Relaxed structures from a DFT study of a vacancy of P beside a vacancy of P across the layer in free-standing monolayer phosphorene

They can include metastable forms and reference structures, such as a clean host or a free molecule. Learned potentials proposed many of the starting structures, and made any amorphous part.

A slab (P142, charge +1, net moment 3 μB), relaxed in r2SCAN+rVV10:
142
Lattice="19.7268 0 0 0 27.5215 0 0 0 18" pbc="T T F"
P 18.071 25.667 7.834
P 1.622 2.467 7.851
P 8.214 11.857 7.948
P 11.51 11.863 7.947
P 14.803 11.858 7.946
P 18.088 11.854 7.949
P 0.003 13.324 7.931
P 3.284 13.325 7.932
P 6.57 13.326 7.931
P 9.861 13.325 7.93
P 13.159 13.325 7.929
P 16.447 13.325 7.929
P 1.642 16.493 7.893
P 4.924 16.486 7.893
P 8.212 16.488 7.897
P 11.513 16.484 7.896
P 14.807 16.492 7.897
P 18.09 16.492 7.895
P 9.864 17.949 7.891
P 0.002 17.967 7.883
P 3.285 17.962 7.881
P 6.566 17.958 7.883
P 13.158 17.953 7.891
P 16.45 17.964 7.884
P 8.216 21.072 7.875
P 11.516 21.083 7.882
P 14.82 21.115 7.885
P 1.633 21.166 7.868
P 4.893 21.156 7.887
P 18.111 21.188 7.894
P 9.863 22.541 7.889
P 6.587 22.563 7.897
P 13.155 22.558 7.893
P 16.437 22.617 7.915
P 0.024 22.67 7.916
P 3.26 22.651 7.877
P 4.998 25.586 7.851
P 8.234 25.66 7.947
P 11.505 25.651 7.925
P 14.788 25.692 7.917
P 6.595 27.119 7.933
P 13.13 27.131 7.95
P 16.449 27.144 7.944
P 3.496 27.199 7.945
P 4.965 2.663 8.033
P 8.225 2.712 7.964
P 11.501 2.71 7.986
P 14.78 2.658 7.986
P 0.029 3.984 7.987
P 3.218 3.992 8.027
P 16.452 4.087 7.971
P 6.572 4.175 7.987
P 9.864 4.182 7.992
P 13.161 4.154 7.992
P 1.645 7.212 8.015
P 4.912 7.224 7.999
P 14.806 7.242 7.994
P 18.096 7.213 7.996
P 8.216 7.259 8
P 11.509 7.262 7.99
P 0.007 8.684 7.994
P 3.274 8.695 7.994
P 6.551 8.703 7.991
P 9.862 8.729 7.974
P 13.164 8.717 7.974
P 16.462 8.693 7.987
P 1.643 11.852 7.953
P 4.927 11.855 7.952
P 9.873 27.12 7.951
P 18.077 2.571 8.089
P 1.408 26.537 8.384
P 1.408 0.983 9.608
P 18.077 24.948 9.907
P 9.872 0.403 10.049
P 8.233 1.864 10.048
P 1.641 11.034 10.049
P 4.924 11.041 10.049
P 8.213 11.039 10.043
P 11.513 11.043 10.041
P 14.807 11.035 10.041
P 18.089 11.035 10.046
P 0.003 14.196 10.005
P 3.284 14.196 10.005
P 6.571 14.194 10.005
P 9.861 14.195 10.003
P 13.159 14.195 10.003
P 16.447 14.195 10.004
P 1.643 15.668 9.987
P 4.928 15.665 9.987
P 8.215 15.662 9.989
P 11.511 15.657 9.988
P 14.803 15.663 9.989
P 18.088 15.666 9.988
P 0.007 18.832 9.961
P 3.275 18.82 9.961
P 6.552 18.812 9.964
P 9.863 18.785 9.977
P 13.165 18.798 9.976
P 16.462 18.823 9.965
P 1.645 20.303 9.951
P 4.913 20.29 9.967
P 8.218 20.255 9.964
P 11.51 20.253 9.971
P 14.806 20.273 9.967
P 18.096 20.302 9.967
P 6.573 23.34 9.998
P 9.865 23.333 9.993
P 13.162 23.362 9.992
P 16.452 23.429 10.014
P 0.029 23.534 9.999
P 3.219 23.524 9.959
P 8.226 24.804 10.029
P 11.502 24.806 10.008
P 4.966 24.852 9.96
P 14.781 24.858 10.008
P 3.496 0.32 10.051
P 6.594 0.402 10.063
P 13.13 0.393 10.051
P 16.449 0.384 10.061
P 14.786 1.835 10.081
P 4.996 1.935 10.143
P 11.504 1.873 10.072
P 0.022 4.859 10.066
P 3.259 4.878 10.103
P 16.436 4.914 10.064
P 6.587 4.966 10.083
P 9.862 4.989 10.091
P 13.155 4.972 10.085
P 18.11 6.342 10.074
P 1.633 6.363 10.104
P 4.893 6.372 10.084
P 11.516 6.448 10.085
P 14.819 6.416 10.083
P 8.215 6.457 10.095
P 0.001 9.561 10.067
P 3.285 9.565 10.069
P 6.566 9.57 10.066
P 9.865 9.579 10.055
P 13.158 9.574 10.054
P 16.449 9.564 10.062
P 1.624 25.05 10.138
P 18.071 1.861 10.166

A slab (P142, charge +1, net moment 1 μB), relaxed in r2SCAN+rVV10:
142
Lattice="19.7268 0 0 0 27.5215 0 0 0 18" pbc="T T F"
P 19.714 4.317 7.594
P 18.223 2.686 7.746
P 1.6 2.824 7.75
P 1.653 7.331 7.718
P 4.938 7.304 7.747
P 18.056 7.31 7.728
P 3.306 8.791 7.717
P 16.404 8.766 7.727
P 19.71 8.778 7.711
P 1.648 11.885 7.719
P 4.944 11.884 7.728
P 8.232 11.874 7.736
P 11.512 11.866 7.735
P 14.791 11.874 7.729
P 18.081 11.882 7.719
P 6.593 13.346 7.732
P 9.875 13.338 7.735
P 13.149 13.342 7.73
P 16.434 13.347 7.726
P 0 13.353 7.724
P 3.297 13.351 7.727
P 14.793 16.475 7.744
P 16.475 4.07 7.843
P 3.305 4.221 7.775
P 11.502 7.241 7.808
P 8.214 7.26 7.787
P 14.792 7.256 7.765
P 9.867 8.713 7.774
P 13.139 8.713 7.768
P 6.594 8.753 7.751
P 1.658 16.467 7.758
P 4.959 16.467 7.755
P 8.247 16.488 7.755
P 11.519 16.492 7.751
P 18.088 16.467 7.751
P 0.01 17.935 7.788
P 3.311 17.93 7.79
P 6.597 17.944 7.78
P 16.442 17.938 7.774
P 9.882 17.964 7.772
P 13.161 17.959 7.765
P 14.813 21.107 7.837
P 11.496 2.646 7.946
P 4.844 2.657 7.901
P 14.78 2.655 7.863
P 6.528 4.084 7.881
P 9.826 4.085 7.9
P 13.132 4.137 7.87
P 1.685 21.002 7.883
P 18.099 21.039 7.887
P 4.954 21.078 7.901
P 8.233 21.138 7.878
P 11.536 21.172 7.859
P 6.567 22.578 7.943
P 9.87 22.615 7.923
P 13.207 22.622 7.899
P 16.484 22.556 7.873
P 8.169 2.623 7.952
P 3.288 22.512 7.991
P 8.118 25.684 8.003
P 11.508 25.661 7.973
P 6.376 27.104 8.03
P 9.816 27.134 7.993
P 13.172 27.152 8.018
P 0.042 22.46 8.063
P 4.685 25.634 8.09
P 2.873 27.007 8.122
P 15.061 25.959 8.199
P 1.339 25.383 8.382
P 18.85 25.924 8.425
P 16.259 0.3 8.703
P -0.002 5.082 9.715
P 18.794 1.971 9.835
P 1.634 6.543 9.814
P 18.068 6.51 9.823
P 3.29 9.602 9.811
P 6.579 9.597 9.834
P 9.865 9.584 9.848
P 13.155 9.579 9.844
P 16.433 9.591 9.816
P 19.723 9.594 9.803
P 11.511 11.045 9.83
P 1.641 11.063 9.809
P 4.938 11.065 9.821
P 8.228 11.056 9.831
P 14.79 11.057 9.824
P 18.077 11.059 9.81
P 0.003 14.156 9.823
P 3.3 14.157 9.825
P 6.597 14.163 9.826
P 9.88 14.167 9.826
P 13.154 14.164 9.823
P 16.438 14.16 9.821
P 1.652 15.621 9.838
P 4.949 15.621 9.837
P 8.238 15.631 9.835
P 11.518 15.636 9.833
P 14.796 15.63 9.828
P 18.085 15.624 9.833
P 14.963 1.703 9.904
P 1.376 2.236 9.89
P 6.532 5.021 9.928
P 13.161 4.993 9.934
P 16.47 4.984 9.891
P 3.265 5.065 9.856
P 4.916 6.516 9.853
P 8.196 6.465 9.892
P 11.499 6.457 9.916
P 14.818 6.45 9.866
P 0.002 18.684 9.904
P 3.33 18.671 9.908
P 6.618 18.722 9.889
P 16.418 18.698 9.885
P 9.897 18.774 9.873
P 13.161 18.763 9.867
P 1.675 20.123 9.943
P 18.072 20.146 9.942
P 8.238 20.215 9.93
P 11.535 20.244 9.91
P 14.815 20.212 9.905
P 4.694 1.908 10.019
P 9.84 4.999 9.954
P 4.959 20.16 9.956
P 16.491 23.307 9.973
P 9.876 23.384 10.032
P 13.224 23.404 10.011
P 18.096 27.394 9.998
P 6.38 0.433 10.1
P 9.808 0.426 10.088
P 13.144 0.432 10.092
P 2.888 0.535 10.086
P 8.107 1.868 10.062
P 11.477 1.913 10.067
P 3.348 23.16 10.149
P 6.573 23.357 10.056
P 8.203 24.84 10.079
P 11.541 24.845 10.055
P 18.271 24.554 10.206
P 4.866 24.758 10.153
P 14.909 24.847 10.153
P 0.042 22.968 10.252
P 1.625 24.506 10.406

A slab (P142), relaxed in HSE06:
142
Lattice="19.7035 0 0 0 27.4992 0 0 0 18" pbc="T T F"
P 19.686 4.304 7.569
P 3.301 8.771 7.644
P 19.684 8.757 7.639
P 1.645 11.878 7.624
P 4.936 11.875 7.634
P 8.219 11.864 7.643
P 11.495 11.857 7.644
P 14.771 11.866 7.639
P 18.058 11.875 7.626
P -0.001 13.346 7.632
P 3.292 13.345 7.635
P 6.583 13.341 7.64
P 9.861 13.334 7.644
P 13.13 13.335 7.641
P 16.411 13.34 7.635
P 18.205 2.671 7.747
P 1.599 2.821 7.738
P 3.304 4.216 7.749
P 8.203 7.24 7.736
P 14.771 7.237 7.716
P 1.648 7.31 7.664
P 4.933 7.284 7.694
P 18.032 7.29 7.676
P 6.586 8.738 7.68
P 9.853 8.698 7.706
P 13.12 8.694 7.701
P 16.381 8.745 7.657
P 1.655 16.474 7.695
P 4.952 16.472 7.693
P 8.234 16.49 7.694
P 11.501 16.496 7.692
P 14.772 16.481 7.684
P 18.064 16.474 7.689
P 0.007 17.941 7.749
P 16.42 17.943 7.737
P 6.588 17.952 7.741
P 9.866 17.971 7.735
P 13.142 17.965 7.729
P 16.453 4.048 7.833
P 11.485 7.221 7.76
P 3.306 17.937 7.751
P 14.793 21.106 7.848
P 4.839 2.649 7.895
P 14.755 2.64 7.874
P 6.521 4.079 7.868
P 9.811 4.078 7.89
P 13.113 4.124 7.863
P 1.68 21 7.887
P 18.075 21.037 7.895
P 4.947 21.069 7.906
P 8.221 21.129 7.885
P 11.518 21.165 7.868
P 9.855 22.61 7.943
P 13.185 22.616 7.922
P 16.462 22.552 7.899
P 8.156 2.612 7.956
P 11.478 2.635 7.953
P 3.285 22.506 8.01
P 6.557 22.572 7.96
P 11.492 25.641 8.004
P 8.104 25.66 8.031
P 9.8 27.115 8.018
P 13.154 27.133 8.049
P 0.04 22.455 8.087
P 4.673 25.612 8.124
P 6.363 27.083 8.054
P 15.039 25.94 8.236
P 2.861 26.98 8.153
P 1.337 25.351 8.421
P 18.824 25.892 8.474
P 16.238 0.3 8.73
P 19.7 5.081 9.668
P 3.285 9.601 9.715
P 6.569 9.597 9.742
P 16.412 9.592 9.723
P 19.698 9.594 9.708
P 11.494 11.047 9.728
P 1.637 11.062 9.703
P 4.929 11.066 9.716
P 8.215 11.06 9.728
P 14.77 11.057 9.722
P 18.055 11.058 9.705
P 0.002 14.138 9.72
P 3.295 14.138 9.722
P 6.586 14.141 9.725
P 9.864 14.146 9.726
P 13.135 14.145 9.723
P 16.416 14.142 9.719
P 1.649 15.601 9.75
P 4.941 15.603 9.75
P 11.5 15.618 9.748
P 14.776 15.61 9.742
P 18.062 15.604 9.745
P 18.784 1.98 9.825
P 3.261 5.073 9.809
P 1.629 6.546 9.754
P 4.909 6.528 9.797
P 8.184 6.479 9.839
P 14.8 6.457 9.813
P 18.046 6.513 9.767
P 9.849 9.584 9.757
P 13.136 9.581 9.753
P 8.225 15.613 9.75
P 9.881 18.742 9.835
P 13.142 18.734 9.829
P 16.397 18.672 9.846
P 14.942 1.706 9.91
P 1.379 2.259 9.874
P 6.523 5.031 9.891
P 9.824 5.009 9.92
P 13.14 5.006 9.901
P 16.449 4.991 9.855
P 11.481 6.47 9.866
P 3.324 18.645 9.867
P 0 18.658 9.862
P 6.608 18.691 9.85
P 1.67 20.097 9.921
P 4.952 20.134 9.936
P 18.049 20.118 9.924
P 8.225 20.189 9.912
P 11.516 20.216 9.894
P 14.794 20.184 9.888
P 4.685 1.927 10.01
P 16.468 23.288 9.994
P 9.859 23.362 10.045
P 13.202 23.382 10.026
P 18.078 27.384 10.015
P 6.367 0.445 10.106
P 9.792 0.434 10.096
P 13.121 0.441 10.108
P 2.88 0.558 10.093
P 8.093 1.882 10.062
P 11.457 1.926 10.069
P 6.563 23.332 10.066
P 8.188 24.823 10.093
P 11.521 24.827 10.073
P 3.346 23.129 10.161
P 18.254 24.53 10.234
P 4.857 24.734 10.172
P 14.884 24.825 10.175
P 0.041 22.939 10.268
P 1.623 24.472 10.431

A slab (P142, charge -1, net moment 1 μB), relaxed in r2SCAN+rVV10:
142
Lattice="19.7268 0 0 0 27.5215 0 0 0 18" pbc="T T F"
P 14.746 2.76 7.607
P 18.131 2.707 7.724
P 0.026 4.215 7.712
P 13.1 4.22 7.718
P 16.441 4.183 7.657
P 1.645 7.281 7.737
P 4.927 7.282 7.747
P 8.203 7.281 7.746
P 11.492 7.281 7.739
P 14.779 7.285 7.701
P 18.067 7.289 7.702
P 9.849 8.748 7.732
P 19.723 8.748 7.714
P 3.285 8.755 7.729
P 6.568 8.757 7.733
P 13.134 8.753 7.714
P 16.422 8.76 7.694
P 1.648 11.873 7.698
P 4.939 11.875 7.704
P 8.227 11.875 7.703
P 11.51 11.873 7.697
P 14.795 11.875 7.69
P 18.087 11.874 7.689
P 0.005 13.344 7.699
P 3.293 13.344 7.704
P 6.585 13.345 7.702
P 9.87 13.346 7.698
P 13.152 13.345 7.693
P 16.442 13.344 7.692
P 1.663 16.472 7.728
P 4.961 16.466 7.725
P 8.249 16.485 7.721
P 11.526 16.493 7.715
P 14.804 16.48 7.708
P 18.097 16.474 7.718
P 16.452 17.945 7.74
P 9.886 17.965 7.739
P 13.171 17.963 7.729
P 8.172 2.665 7.835
P 11.479 2.714 7.755
P 3.259 4.14 7.828
P 6.515 4.113 7.831
P 9.805 4.15 7.78
P 0.017 17.943 7.76
P 3.316 17.935 7.763
P 6.599 17.947 7.75
P 8.234 21.106 7.842
P 11.548 21.143 7.813
P 14.843 21.12 7.806
P 13.212 22.606 7.843
P 16.508 22.58 7.838
P 11.463 25.585 7.821
P 9.805 27.079 7.836
P 13.113 27.072 7.768
P 4.871 2.646 7.906
P 1.697 21.015 7.862
P 4.955 21.07 7.879
P 18.119 21.064 7.86
P 6.576 22.561 7.906
P 9.874 22.582 7.863
P 8.111 25.635 7.915
P 1.595 2.684 7.971
P 0.063 22.487 8.031
P 3.302 22.523 7.963
P 14.974 25.876 7.989
P 6.407 27.082 7.964
P 4.7 25.638 8.076
P 2.949 27.059 8.212
P 16.173 0.234 8.375
P 1.38 25.458 8.395
P 18.868 25.958 8.401
P 14.954 1.683 9.581
P 13.146 0.431 9.804
P 11.51 1.916 9.849
P 18.394 2.022 9.802
P 13.143 4.999 9.811
P 16.424 4.968 9.756
P 19.701 5.03 9.801
P 1.623 6.494 9.839
P 4.912 6.493 9.849
P 8.199 6.477 9.842
P 11.493 6.471 9.834
P 14.797 6.457 9.787
P 18.043 6.472 9.791
P 3.287 9.594 9.811
P 6.575 9.598 9.814
P 9.86 9.594 9.811
P 13.149 9.589 9.797
P 16.432 9.585 9.783
P 19.72 9.584 9.799
P 1.637 11.056 9.791
P 4.93 11.066 9.799
P 8.22 11.067 9.799
P 11.507 11.06 9.791
P 14.793 11.057 9.782
P 18.077 11.052 9.78
P 0.006 14.156 9.793
P 3.301 14.157 9.796
P 6.598 14.16 9.794
P 9.882 14.168 9.788
P 13.159 14.165 9.783
P 16.443 14.16 9.784
P 1.654 15.622 9.806
P 4.95 15.623 9.805
P 8.239 15.634 9.8
P 11.522 15.639 9.794
P 14.803 15.631 9.789
P 18.089 15.625 9.797
P 16.433 18.711 9.849
P 9.906 18.763 9.84
P 13.177 18.766 9.829
P 17.843 27.453 9.831
P 9.87 0.426 9.907
P 8.197 1.87 9.93
P 3.268 5.023 9.888
P 6.548 5.016 9.888
P 9.843 5.008 9.854
P 0.008 18.696 9.873
P 3.333 18.673 9.88
P 6.622 18.711 9.861
P 1.683 20.132 9.918
P 4.966 20.159 9.933
P 8.246 20.206 9.898
P 11.543 20.24 9.87
P 14.828 20.222 9.87
P 18.083 20.162 9.91
P 13.228 23.415 9.939
P 16.506 23.384 9.922
P 11.537 24.848 9.932
P 6.51 0.428 10.02
P 4.855 1.899 10.022
P 6.595 23.339 10.016
P 9.891 23.369 9.963
P 8.222 24.828 10.002
P 14.886 24.896 10.009
P 1.467 2.071 10.097
P 3.361 23.175 10.121
P 4.9 24.755 10.127
P 3.087 0.564 10.188
P 0.047 23.003 10.213
P 18.305 24.624 10.177
P 1.642 24.525 10.393

A slab (P142, charge -1, net moment 1 μB), relaxed in r2SCAN+rVV10:
142
Lattice="19.7268 0 0 0 27.5215 0 0 0 18" pbc="T T F"
P 0 4.177 7.93
P 1.649 7.275 7.927
P 4.931 7.264 7.933
P 8.218 7.257 7.941
P 11.509 7.257 7.941
P 14.796 7.264 7.931
P 18.078 7.275 7.926
P 0 8.742 7.916
P 3.294 8.743 7.918
P 6.578 8.732 7.926
P 9.863 8.725 7.928
P 13.149 8.732 7.925
P 16.433 8.743 7.917
P 1.644 11.878 7.905
P 4.933 11.877 7.908
P 8.22 11.875 7.909
P 11.507 11.875 7.909
P 14.793 11.877 7.907
P 18.083 11.878 7.905
P 0 13.349 7.909
P 3.289 13.348 7.909
P 6.578 13.347 7.91
P 9.863 13.346 7.91
P 13.149 13.347 7.91
P 16.438 13.348 7.909
P 1.644 16.483 7.929
P 4.933 16.483 7.926
P 8.22 16.486 7.925
P 11.506 16.486 7.924
P 14.794 16.483 7.926
P 18.083 16.483 7.929
P 0 17.953 7.938
P 3.29 17.952 7.937
P 6.576 17.955 7.933
P 9.863 17.957 7.931
P 13.151 17.955 7.932
P 16.437 17.952 7.937
P 8.214 21.09 7.949
P 11.513 21.09 7.948
P 6.563 22.556 7.948
P 9.863 22.556 7.946
P 13.164 22.555 7.946
P 1.467 25.611 7.949
P 18.26 25.611 7.947
P 4.83 25.696 7.95
P 11.535 25.68 7.949
P 14.897 25.697 7.947
P 4.896 2.649 8.008
P 14.831 2.65 8.005
P 1.596 2.664 8.026
P 8.207 2.66 8.007
P 11.519 2.66 8.006
P 18.131 2.665 8.023
P 3.268 4.127 7.967
P 6.551 4.115 7.993
P 9.863 4.123 7.992
P 13.176 4.115 7.992
P 16.459 4.128 7.965
P 1.646 21.068 7.962
P 4.92 21.085 7.958
P 14.807 21.085 7.957
P 18.082 21.068 7.962
P 0 22.53 7.988
P 3.276 22.554 7.963
P 16.451 22.554 7.962
P 8.192 25.68 7.95
P 3.095 27.119 7.986
P 6.514 27.141 7.976
P 9.863 27.139 7.973
P 13.212 27.141 7.973
P 16.632 27.12 7.985
P 0 5.007 10.017
P 3.275 4.984 10.044
P 16.452 4.983 10.043
P 8.214 6.449 10.037
P 11.513 6.449 10.036
P 1.645 6.47 10.022
P 4.919 6.453 10.028
P 14.808 6.453 10.027
P 18.081 6.47 10.022
P 0 9.581 10
P 3.289 9.582 10.001
P 6.576 9.579 10.006
P 9.863 9.578 10.007
P 13.151 9.579 10.005
P 16.437 9.582 10.001
P 1.644 11.05 9.993
P 8.22 11.047 9.997
P 11.507 11.047 9.997
P 18.083 11.05 9.993
P 4.933 11.051 9.996
P 14.793 11.051 9.996
P 0 14.17 10.001
P 3.289 14.171 10
P 6.578 14.172 10
P 9.863 14.173 9.999
P 13.149 14.171 9.999
P 16.438 14.171 10
P 1.644 15.639 10.011
P 4.934 15.64 10.008
P 8.22 15.643 10.006
P 11.507 15.643 10.006
P 14.793 15.64 10.008
P 18.082 15.639 10.01
P 0 18.765 10.033
P 3.294 18.764 10.032
P 6.578 18.775 10.024
P 9.864 18.781 10.021
P 13.149 18.775 10.024
P 16.433 18.764 10.032
P 1.649 20.232 10.045
P 4.931 20.243 10.04
P 8.218 20.249 10.031
P 11.509 20.249 10.03
P 14.796 20.243 10.039
P 18.078 20.232 10.044
P 6.551 23.395 10.028
P 9.864 23.387 10.029
P 13.177 23.395 10.027
P 1.596 24.849 10.006
P 18.131 24.849 10.004
P 4.896 24.862 10.03
P 8.208 24.851 10.031
P 11.52 24.851 10.03
P 14.831 24.862 10.027
P 3.093 0.406 10.061
P 6.514 0.386 10.076
P 9.864 0.388 10.078
P 13.214 0.386 10.074
P 16.634 0.407 10.06
P 4.828 1.831 10.095
P 8.192 1.849 10.095
P 11.536 1.849 10.094
P 14.899 1.832 10.092
P 1.464 1.917 10.089
P 18.263 1.916 10.085
P 6.563 4.983 10.061
P 9.864 4.983 10.062
P 13.164 4.983 10.06
P 0 23.335 10.086
P 3.266 23.384 10.052
P 16.46 23.384 10.05

A slab (P142, charge -1, net moment 3 μB), relaxed in r2SCAN+rVV10:
142
Lattice="19.7268 0 0 0 27.5215 0 0 0 18" pbc="T T F"
P 18.135 25.66 7.843
P 18.085 2.647 7.947
P 8.223 2.699 7.931
P 11.508 2.706 7.903
P 14.791 2.686 7.881
P 0.014 4.097 7.9
P 3.283 4.11 7.916
P 16.45 4.14 7.879
P 6.57 4.155 7.929
P 9.862 4.172 7.913
P 13.156 4.169 7.893
P 1.643 7.264 7.908
P 4.931 7.275 7.901
P 8.221 7.286 7.899
P 11.511 7.287 7.899
P 14.802 7.277 7.902
P 18.085 7.268 7.908
P 0.002 8.736 7.908
P 3.282 8.74 7.905
P 16.446 8.743 7.906
P 6.572 8.752 7.897
P 9.865 8.757 7.899
P 13.161 8.751 7.904
P 1.641 11.877 7.909
P 4.927 11.878 7.906
P 8.217 11.879 7.905
P 11.509 11.879 7.907
P 14.797 11.879 7.91
P 18.084 11.877 7.911
P -0.001 13.348 7.912
P 3.284 13.348 7.91
P 6.572 13.348 7.909
P 9.863 13.348 7.91
P 13.153 13.349 7.912
P 16.441 13.348 7.912
P 1.639 16.483 7.923
P 4.924 16.478 7.922
P 8.213 16.472 7.921
P 11.504 16.472 7.921
P 14.796 16.477 7.923
P 18.083 16.482 7.923
P 6.57 17.944 7.924
P 9.858 17.94 7.923
P 13.149 17.942 7.924
P 16.437 17.95 7.921
P 3.283 17.952 7.922
P 19.724 17.954 7.92
P 1.64 21.098 7.927
P 4.914 21.083 7.937
P 8.205 21.065 7.936
P 11.501 21.053 7.929
P 14.801 21.068 7.929
P 18.085 21.089 7.92
P 6.566 22.54 7.936
P 9.857 22.524 7.932
P 13.145 22.523 7.921
P 3.283 22.569 7.947
P 16.434 22.551 7.927
P 19.723 22.569 7.92
P 8.206 25.648 7.941
P 11.499 25.643 7.926
P 14.801 25.646 7.889
P 1.541 25.73 7.91
P 9.856 27.109 7.931
P 13.15 27.103 7.912
P 16.471 27.088 7.902
P 4.944 2.664 7.954
P 4.89 25.694 7.953
P 3.214 27.141 7.96
P 6.566 27.122 7.962
P 1.642 2.613 8.053
P 18.296 1.595 9.834
P 1.627 24.896 9.932
P 18.084 24.898 9.9
P 6.598 0.418 10.045
P 9.881 0.424 10.014
P 13.174 0.422 9.991
P 16.464 0.402 9.978
P 8.238 1.892 10.025
P 11.527 1.888 9.993
P 14.822 1.886 9.969
P 3.294 4.971 9.993
P 6.579 4.999 10.007
P 9.867 5.003 9.997
P 13.153 4.986 9.984
P 16.443 4.952 9.973
P 19.72 4.951 9.975
P 1.638 6.425 9.993
P 14.81 6.438 9.989
P 18.083 6.425 9.992
P 4.924 6.457 9.99
P 8.222 6.471 9.991
P 11.517 6.465 9.987
P 0.001 9.57 9.993
P 3.286 9.571 9.992
P 6.573 9.575 9.987
P 9.864 9.578 9.989
P 13.154 9.576 9.993
P 16.441 9.573 9.993
P 1.643 11.041 9.995
P 4.928 11.043 9.991
P 8.217 11.046 9.99
P 11.509 11.046 9.993
P 14.799 11.044 9.996
P 18.086 11.041 9.997
P -0.002 14.175 10.001
P 3.283 14.173 10
P 6.57 14.17 10
P 9.861 14.169 10
P 13.151 14.172 10.002
P 16.44 14.174 10.002
P 1.641 15.645 10.008
P 4.927 15.642 10.007
P 8.216 15.638 10.005
P 11.505 15.639 10.006
P 14.795 15.642 10.008
P 18.082 15.645 10.009
P 3.276 18.782 10.011
P 6.565 18.767 10.014
P 9.857 18.762 10.013
P 13.151 18.763 10.013
P 16.442 18.781 10.008
P 19.723 18.787 10.008
P 4.925 20.245 10.02
P 8.212 20.232 10.02
P 11.503 20.229 10.016
P 14.791 20.242 10.014
P 1.638 20.259 10.012
P 18.08 20.258 10.008
P 9.86 23.349 10.019
P 3.262 23.386 10.037
P 6.557 23.368 10.021
P 13.156 23.355 10.002
P 16.453 23.383 10.01
P 19.717 23.422 9.997
P 4.917 24.844 10.029
P 8.216 24.819 10.024
P 11.506 24.817 10.011
P 14.793 24.829 9.98
P 3.265 0.437 10.051
P 4.945 1.873 10.058
P 1.699 1.975 10.157

A slab (P142, charge -1, net moment 1 μB), relaxed in HSE06:
142
Lattice="19.7035 0 0 0 27.4992 0 0 0 18" pbc="T T F"
P 14.726 2.739 7.545
P 18.107 2.691 7.645
P 0.023 4.201 7.62
P 13.082 4.2 7.638
P 16.418 4.163 7.571
P 1.637 7.279 7.639
P 4.916 7.285 7.647
P 8.19 7.283 7.647
P 11.474 7.283 7.642
P 14.757 7.284 7.607
P 18.04 7.287 7.607
P 19.694 8.747 7.625
P 3.275 8.755 7.638
P 6.556 8.76 7.642
P 9.834 8.751 7.643
P 13.114 8.754 7.627
P 16.398 8.759 7.606
P 14.773 11.888 7.648
P 18.06 11.887 7.648
P 11.461 2.698 7.692
P 3.251 4.129 7.738
P 6.504 4.101 7.745
P 9.79 4.134 7.697
P 1.641 11.886 7.656
P 4.927 11.889 7.661
P 8.212 11.889 7.66
P 11.492 11.886 7.655
P 0 13.357 7.686
P 3.284 13.357 7.691
P 6.571 13.359 7.689
P 9.853 13.359 7.684
P 13.132 13.358 7.679
P 16.418 13.356 7.679
P 4.861 2.635 7.838
P 8.158 2.651 7.772
P 1.655 16.478 7.779
P 4.949 16.472 7.775
P 8.232 16.489 7.77
P 11.507 16.497 7.763
P 14.782 16.485 7.757
P 18.071 16.479 7.769
P 0.011 17.946 7.832
P 3.306 17.939 7.836
P 6.585 17.95 7.822
P 16.428 17.948 7.812
P 9.868 17.966 7.808
P 13.15 17.964 7.799
P 11.443 25.549 7.847
P 9.784 27.038 7.833
P 13.092 27.033 7.761
P 1.59 2.677 7.912
P 8.219 21.086 7.929
P 11.528 21.123 7.898
P 14.822 21.1 7.894
P 9.857 22.56 7.939
P 13.19 22.582 7.918
P 16.484 22.557 7.92
P 8.092 25.597 7.945
P 1.688 20.998 7.956
P 18.094 21.045 7.952
P 4.942 21.051 7.97
P 6.562 22.539 7.987
P 14.949 25.842 8.007
P 6.387 27.04 7.969
P 0.058 22.468 8.119
P 3.292 22.503 8.052
P 4.679 25.604 8.12
P 2.932 27.025 8.229
P 16.153 0.224 8.338
P 18.842 25.91 8.438
P 1.376 25.419 8.454
P 14.94 1.69 9.521
P 18.384 2.037 9.724
P 13.121 5.003 9.71
P 16.401 4.963 9.652
P 19.671 5.025 9.692
P 1.614 6.489 9.727
P 4.9 6.495 9.735
P 8.185 6.478 9.73
P 11.475 6.473 9.724
P 14.777 6.453 9.679
P 18.016 6.468 9.683
P 3.277 9.572 9.716
P 6.562 9.578 9.72
P 9.844 9.574 9.719
P 13.128 9.568 9.706
P 16.407 9.563 9.691
P 19.692 9.562 9.705
P 1.63 11.032 9.72
P 4.918 11.042 9.728
P 8.205 11.044 9.727
P 11.489 11.038 9.721
P 14.771 11.034 9.712
P 18.05 11.029 9.71
P 13.128 0.449 9.769
P 11.493 1.934 9.787
P 3.261 5.024 9.779
P 6.536 5.021 9.781
P 9.826 5.011 9.751
P 0.001 14.126 9.784
P 3.292 14.126 9.788
P 6.584 14.13 9.785
P 9.865 14.137 9.778
P 13.139 14.135 9.773
P 16.418 14.13 9.775
P 1.647 15.591 9.828
P 4.938 15.592 9.826
P 8.224 15.603 9.82
P 11.503 15.608 9.814
P 14.78 15.601 9.809
P 18.063 15.594 9.819
P 17.817 27.446 9.799
P 9.853 0.449 9.873
P 8.182 1.892 9.869
P 0.002 18.675 9.942
P 6.61 18.691 9.928
P 9.889 18.742 9.905
P 13.155 18.746 9.895
P 16.407 18.691 9.917
P 11.523 20.221 9.943
P 14.804 20.203 9.945
P 6.496 0.457 9.992
P 4.846 1.93 9.957
P 1.465 2.121 10.047
P 3.323 18.653 9.95
P 1.674 20.113 9.999
P 4.955 20.139 10.01
P 18.057 20.143 9.99
P 8.231 20.187 9.972
P 9.875 23.372 10.017
P 13.206 23.42 9.99
P 16.475 23.383 9.985
P 8.207 24.829 10.035
P 11.517 24.852 9.96
P 14.86 24.9 10.036
P 6.584 23.338 10.075
P 3.078 0.607 10.167
P 3.356 23.167 10.191
P 18.281 24.619 10.226
P 4.888 24.751 10.173
P 0.039 22.994 10.287
P 1.633 24.514 10.455
